Relaxed structures: Immm CsS(010) on C2/c Y2GeO5(20-1)

4 cells of CsS(010) on 3 of Y2GeO5(20-1), with [201] along [132]; the film is strained by +1.8% and −0.6% in the plane and −1.0% along its normal. The learned potential PET-MAD placed the film on the substrate, for up to three pairs of terminations. DFT then relaxed up to 6 Å on each side of the interface, with the rest of the substrate held and the rest of the film rigid, and the same atoms of each slab alone.

The interface (40 Cs, 30 Ge, 150 O, 40 S and 60 Y atoms), relaxed in r2SCAN+rVV10:
320
Lattice="-10.2056 -9.0443 0 10.2056 -9.0443 0 0 0 50.4" pbc="T T F"
O 0.301 -12.664 7.463
O -3.101 -3.62 7.463
O 3.703 -3.62 7.463
O -0.327 -16.598 8.186
O -3.729 -7.554 8.186
O 3.075 -7.554 8.186
O 1.775 -14.922 8.6
O -7.276 -10.094 8.555
O -0.472 -10.094 8.555
O 6.332 -10.094 8.555
Y -8.444 -8.143 8.557
Y -1.641 -8.143 8.557
Y 5.163 -8.144 8.557
O -1.627 -5.877 8.6
O 5.177 -5.877 8.6
Y -0.344 -14.398 8.714
Ge -6.146 -11.486 8.655
Ge 0.658 -11.487 8.655
Y -3.745 -5.354 8.714
Y 3.058 -5.354 8.714
Ge -2.744 -2.442 8.655
O -2.478 -13.559 9.017
O 4.326 -13.559 9.017
O 0.924 -4.515 9.017
O -4.568 -10.906 9.23
O 2.235 -10.906 9.23
O -1.167 -1.862 9.23
O -6.616 -7.347 9.597
O 0.187 -7.347 9.597
O 6.991 -7.347 9.597
Ge -3.66 -14.676 9.655
Ge 3.144 -14.676 9.655
Y -2.224 -11.416 9.71
Y 4.579 -11.416 9.71
Ge -0.258 -5.632 9.655
Y 1.177 -2.372 9.71
Y -4.786 -8.575 9.776
Y 2.018 -8.575 9.776
Y 8.821 -8.575 9.776
O -0.024 -12.309 10.118
O -3.426 -3.265 10.118
O 3.378 -3.265 10.118
O -9.391 -9.178 10.171
O -2.587 -9.179 10.171
O 4.217 -9.179 10.171
O -0.847 -15.506 10.684
O -4.249 -6.462 10.684
O 2.555 -6.462 10.684
O -4.254 -14.117 11.194
O 2.55 -14.117 11.194
O -0.852 -5.073 11.194
O -2.752 -11.506 11.753
O 4.052 -11.506 11.753
O 0.65 -2.461 11.753
Y -5.127 -12.098 11.915
Y 1.677 -12.098 11.915
Y -1.725 -3.053 11.915
O -4.803 -9.447 12.049
O 2.001 -9.447 12.049
O 8.805 -9.447 12.049
Ge -0.627 -15.095 12.346
Ge -4.029 -6.051 12.346
Ge 2.775 -6.051 12.346
Y -9.342 -9.259 12.382
Y -2.539 -9.259 12.382
Y 4.265 -9.259 12.382
O -7.332 -8.238 12.55
O -0.528 -8.238 12.55
O 6.276 -8.238 12.55
O 0.079 -13.544 12.723
O -3.322 -4.499 12.723
O 3.481 -4.499 12.723
O -6.792 -10.952 13.001
O 0.012 -10.951 13.001
O 6.815 -10.952 13.001
O 0.49 -16.22 13.059
O -2.912 -7.176 13.059
O 3.892 -7.176 13.059
Y 2.511 -15.167 13.219
Ge -6.157 -9.332 13.209
Ge 0.647 -9.332 13.209
Ge 7.451 -9.332 13.209
Y -0.891 -6.122 13.219
Y 5.913 -6.123 13.219
O -2.034 -14.986 13.415
O -5.436 -5.942 13.415
O 1.368 -5.942 13.415
Y -1.752 -12.388 13.538
Y 5.051 -12.388 13.538
Y 1.65 -3.344 13.538
O -4.072 -12.926 13.757
O 2.731 -12.926 13.757
O -0.67 -3.882 13.757
O -2.347 -10.294 14.342
O 4.457 -10.294 14.342
O 1.055 -1.25 14.342
O -5.749 -8.838 14.82
O 1.055 -8.838 14.82
O 7.859 -8.838 14.82
O 2.731 -15.249 15.404
O -0.67 -6.205 15.404
O 6.133 -6.205 15.404
Y -1.752 -15.788 15.624
Y -5.154 -6.743 15.624
Y 1.65 -6.743 15.624
O -2.034 -13.189 15.746
O 4.769 -13.189 15.746
O 1.368 -4.145 15.746
Y -4.293 -13.009 15.943
Y 2.511 -13.009 15.943
Y -0.891 -3.965 15.943
Ge -2.755 -9.799 15.952
Ge 4.049 -9.799 15.952
Ge 0.647 -0.755 15.952
O -6.314 -11.956 16.103
O 0.49 -11.956 16.103
O -2.912 -2.911 16.103
O 0.012 -17.224 16.16
O -3.39 -8.18 16.16
O 3.413 -8.18 16.16
O -0.011 -14.679 16.634
O -3.413 -5.634 16.634
O 3.39 -5.634 16.634
O -3.892 -10.903 16.692
O 2.912 -10.903 16.692
O -0.49 -1.859 16.692
Ge -0.647 -13.059 16.842
Ge -4.049 -4.015 16.842
Ge 2.755 -4.015 16.842
Y -5.913 -9.85 16.851
Y 0.891 -9.85 16.851
Y 7.695 -9.85 16.851
O -8.171 -9.669 17.048
O -1.368 -9.669 17.048
O 5.436 -9.669 17.048
Y 1.752 -16.115 17.171
Y -1.649 -7.071 17.171
Y 5.154 -7.071 17.171
O -6.133 -7.609 17.39
O 0.671 -7.609 17.39
O 7.474 -7.609 17.39
O -4.457 -14.021 17.974
O 2.347 -14.021 17.974
O -1.055 -4.977 17.974
O -1.055 -12.565 18.453
O 5.749 -12.565 18.453
O 2.347 -3.52 18.453
O -6.133 -9.932 19.037
O 0.671 -9.932 19.037
O 7.474 -9.932 19.037
Y -8.453 -10.47 19.256
Y -1.649 -10.47 19.256
Y 5.154 -10.47 19.256
O -8.171 -7.872 19.379
O -1.368 -7.872 19.379
O 5.436 -7.872 19.379
Ge -4.049 -13.526 19.585
Ge 2.755 -13.526 19.585
Y -5.913 -7.692 19.576
Y 0.891 -7.692 19.576
Y 7.695 -7.692 19.576
Ge -0.647 -4.482 19.585
O -0.49 -15.683 19.735
O -3.892 -6.639 19.735
O 2.912 -6.639 19.735
O -3.413 -11.906 19.762
O 3.397 -11.909 19.767
O -0.014 -2.861 19.767
O 3.307 -9.316 20.049
O -0.098 -0.279 20.027
O -3.486 -9.323 20.068
O -2.88 -14.63 20.24
O 0.534 -5.574 20.248
O -6.284 -5.579 20.265
Ge 0.621 -16.822 20.407
Y -0.884 -13.607 20.441
Ge -2.778 -7.767 20.425
Ge 4.027 -7.769 20.418
Y -4.268 -4.561 20.437
Y 2.554 -4.56 20.43
O 1.394 -13.387 20.732
Y -5.082 -10.765 20.841
Y 1.701 -10.782 20.829
O -1.997 -4.358 20.753
O 4.817 -4.341 20.767
Y -1.694 -1.715 20.833
O -0.667 -11.362 21.032
O 6.152 -11.358 21.054
O -7.452 -11.348 21.065
O 0.833 -8.778 21.617
O -5.926 -8.727 21.646
O 7.684 -8.722 21.635
O 0.956 -16.451 22.045
O -2.552 -7.372 22.084
O 4.29 -7.356 22.069
O -0.796 -13.709 22.649
O 3.389 -10.498 22.616
O 2.622 -4.644 22.643
O -0.043 -1.46 22.635
O -3.506 -10.542 22.69
O -4.168 -4.665 22.657
Y 1.42 -14.299 22.967
Y -1.986 -5.264 23.019
Y -1.123 -11.518 23.094
Y 5.658 -11.496 23.105
Y 4.787 -5.278 23.087
Y 2.234 -2.47 23.098
Ge 0.232 -8.25 23.166
Ge -6.548 -8.193 23.19
Ge 7.072 -8.165 23.18
O -0.201 -6.542 23.196
O -6.975 -6.487 23.294
O 6.654 -6.451 23.252
O 1.147 -11.931 23.558
O -2.29 -2.922 23.656
O -5.635 -12.059 23.803
O -7.722 -9.349 23.824
O -0.972 -9.343 23.834
O 5.874 -9.313 23.776
Y 0.325 -17.547 23.924
Y 3.719 -8.503 23.914
O 3.836 -12.776 24.049
Ge 2.753 -11.379 24.038
Y -3.129 -8.512 23.956
O 0.397 -3.752 23.983
Ge -0.673 -2.341 24.067
O -2.769 -12.668 24.222
Ge -4.026 -11.41 24.177
O 1.581 -8.056 24.263
O -5.218 -7.997 24.324
O 8.418 -8.012 24.292
Y 1.591 -5.748 24.284
O 0.383 -15.444 24.399
Y -5.114 -5.697 24.366
Y -1.72 -14.753 24.471
O -2.977 -6.378 24.593
O 3.672 -6.391 24.552
O 3.139 -10.268 25.311
O -0.306 -1.242 25.346
O -3.665 -10.248 25.411
S 6.25 -5.807 26.399
S 0.199 -14.689 26.822
S 0.818 -4.893 26.757
S -5.216 -4.679 26.909
Cs -1.431 -7.613 27.201
Cs -6.345 -12.448 27.311
Cs -2.088 -3.295 27.335
Cs 8.373 -8.225 27.444
Cs 3.651 -7.783 27.448
Cs -7.183 -7.552 27.439
Cs -2.103 -12.157 27.469
Cs 2.149 -12.003 27.555
S -4.255 -5.893 28.338
S 6.152 -5.667 28.503
S 1.143 -5.835 28.605
S 0.088 -14.447 28.921
S -6.794 -10.124 30.044
S 8.458 -10.294 30.075
S 3.382 -10.078 30.065
S -1.679 -10.011 30.059
Cs 5.827 -12.35 30.97
Cs 0.879 -3.234 31.041
Cs 0.78 -17.091 31.121
Cs -4.207 -12.256 31.109
Cs -4.279 -7.997 31.075
Cs 5.998 -8.027 31.13
Cs 0.865 -7.989 31.168
Cs 0.808 -12.188 31.279
S -6.81 -10.127 32.169
S -1.707 -10.127 32.169
S 3.395 -10.127 32.169
S 8.498 -10.127 32.169
S 0.844 -14.646 33.692
S -4.259 -5.602 33.692
S 0.844 -5.602 33.692
S 5.947 -5.602 33.692
Cs -1.71 -12.544 34.748
Cs 3.392 -12.544 34.748
Cs -6.807 -7.707 34.741
Cs -1.704 -7.707 34.741
Cs 3.398 -7.707 34.741
Cs 8.501 -7.707 34.741
Cs -1.71 -3.499 34.748
Cs 3.392 -3.499 34.748
S 0.844 -14.649 35.798
S -4.259 -5.605 35.798
S 0.844 -5.605 35.798
S 5.947 -5.605 35.798
S -6.81 -10.124 37.321
S -1.707 -10.124 37.321
S 3.396 -10.124 37.321
S 8.498 -10.124 37.321
Cs 0.847 -17.075 38.331
Cs -4.253 -12.218 38.325
Cs 0.849 -12.218 38.325
Cs 5.952 -12.218 38.325
Cs -4.256 -8.03 38.331
Cs 0.847 -8.031 38.331
Cs 5.949 -8.031 38.331
Cs 0.849 -3.174 38.325
S -6.809 -10.129 39.44
S -1.706 -10.129 39.44
S 3.397 -10.129 39.44
S 8.499 -10.129 39.44
S 0.85 -14.649 40.785
S -4.253 -5.604 40.785
S 0.85 -5.604 40.785
S 5.952 -5.605 40.785
Cs -1.699 -12.629 41.982
Cs 3.403 -12.629 41.982
Cs -6.8 -7.619 41.98
Cs -1.697 -7.619 41.98
Cs 3.405 -7.619 41.98
Cs 8.508 -7.619 41.98
Cs -1.699 -3.584 41.982
Cs 3.403 -3.584 41.982
S 0.852 -14.645 42.905
S -4.251 -5.601 42.905
S 0.852 -5.601 42.905
S 5.955 -5.601 42.905

The strained slab of Immm CsS(010) alone (40 Cs and 40 S atoms), relaxed in r2SCAN+rVV10:
80
Lattice="-10.2056 -9.0443 0 10.2056 -9.0443 0 0 0 30.24" pbc="T T F"
S 0.831 -14.708 6.941
S -4.272 -5.657 6.941
S 0.831 -5.659 6.939
S 5.934 -5.661 6.939
Cs -1.72 -12.692 7.892
Cs 3.38 -12.691 7.897
Cs -6.82 -7.677 7.891
Cs -1.72 -7.675 7.891
Cs 3.382 -7.677 7.889
Cs 8.484 -7.679 7.892
Cs -1.719 -3.643 7.894
Cs 3.384 -3.645 7.891
S 0.83 -14.71 9.058
S -4.271 -5.661 9.058
S 0.832 -5.661 9.056
S 5.933 -5.663 9.056
S -6.828 -10.184 10.428
S -1.725 -10.184 10.428
S 3.378 -10.182 10.428
S 8.48 -10.184 10.428
Cs 0.826 -17.128 11.537
Cs -4.276 -12.283 11.537
Cs 0.828 -12.283 11.537
Cs 5.929 -12.282 11.538
Cs -4.277 -8.083 11.536
Cs 0.826 -8.082 11.536
Cs 5.929 -8.082 11.536
Cs 0.827 -3.239 11.537
S -6.829 -10.182 12.544
S -1.726 -10.182 12.544
S 3.377 -10.182 12.544
S 8.479 -10.182 12.544
S 0.825 -14.702 14.066
S -4.277 -5.657 14.066
S 0.825 -5.657 14.066
S 5.928 -5.657 14.066
Cs -1.729 -12.599 15.123
Cs 3.374 -12.599 15.123
Cs -6.826 -7.763 15.116
Cs -1.723 -7.763 15.116
Cs 3.38 -7.763 15.116
Cs 8.482 -7.763 15.116
Cs -1.729 -3.555 15.123
Cs 3.374 -3.555 15.123
S 0.825 -14.705 16.173
S -4.278 -5.66 16.173
S 0.825 -5.66 16.173
S 5.928 -5.66 16.173
S -6.829 -10.179 17.695
S -1.726 -10.179 17.695
S 3.377 -10.179 17.695
S 8.479 -10.179 17.695
Cs 0.828 -17.13 18.705
Cs -4.272 -12.274 18.7
Cs 0.831 -12.274 18.7
Cs 5.933 -12.274 18.7
Cs -4.275 -8.086 18.705
Cs 0.828 -8.086 18.705
Cs 5.931 -8.086 18.705
Cs 0.831 -3.23 18.7
S -6.828 -10.184 19.814
S -1.725 -10.184 19.814
S 3.378 -10.184 19.814
S 8.48 -10.184 19.814
S 0.831 -14.704 21.16
S -4.272 -5.66 21.16
S 0.831 -5.66 21.16
S 5.934 -5.66 21.16
Cs -1.718 -12.684 22.357
Cs 3.385 -12.684 22.357
Cs -6.819 -7.675 22.355
Cs -1.716 -7.675 22.355
Cs 3.387 -7.675 22.355
Cs 8.489 -7.675 22.355
Cs -1.718 -3.64 22.357
Cs 3.385 -3.64 22.357
S 0.833 -14.701 23.28
S -4.269 -5.656 23.28
S 0.833 -5.656 23.28
S 5.936 -5.656 23.28
